Relaxed surfaces of TaVS4 (Pmc21)

Miller indices refer to the conventional cell with roughly a = 3.3 Å, b = 5.7 Å, c = 11.9 Å. A slab's termination, or an adsorbate's site, needn't be the most stable one. Unless it was free, the lattice is the bulk crystal's, which may come from another functional.

A (001) slab (32 S, 8 Ta and 8 V atoms), relaxed in r2SCAN+rVV10 with the first 16 atoms held:
48
Lattice="5.8324 0 0 0 13.5164 0 0 0 23.737" pbc="T T F"
S 1.92 0 10.31
S 1.92 6.758 10.31
S 4.885 1.695 10.387
S 1.931 3.379 10.382
S 4.885 5.063 10.387
S 4.885 8.454 10.387
S 1.931 10.137 10.382
S 4.885 11.821 10.387
S 5.791 0 13.442
S 2.924 1.699 13.35
S 5.805 3.379 13.352
S 2.924 5.059 13.35
S 5.791 6.758 13.442
S 2.924 8.458 13.35
S 5.805 10.137 13.352
S 2.924 11.817 13.35
S 2.903 1.701 7.449
S 0.028 3.379 7.447
S 2.903 5.058 7.449
S 2.903 8.459 7.449
S 0.028 10.137 7.447
S 2.903 11.816 7.449
S 0.043 0 7.547
S 0.043 6.758 7.547
Ta 3.883 0 8.915
V 0.983 1.8 8.925
Ta 3.915 3.379 8.92
V 0.983 4.959 8.925
Ta 3.883 6.758 8.915
V 0.983 8.558 8.925
Ta 3.915 10.137 8.92
V 0.983 11.717 8.925
Ta 1.947 0 14.82
V 4.848 1.799 14.816
Ta 1.932 3.379 14.826
V 4.848 4.959 14.816
Ta 1.947 6.758 14.82
V 4.848 8.557 14.816
Ta 1.932 10.137 14.826
V 4.848 11.718 14.816
S 3.914 0 16.206
S 3.914 6.758 16.206
S 0.944 1.697 16.289
S 3.901 3.379 16.288
S 0.944 5.062 16.289
S 0.944 8.455 16.289
S 3.901 10.137 16.288
S 0.944 11.82 16.289
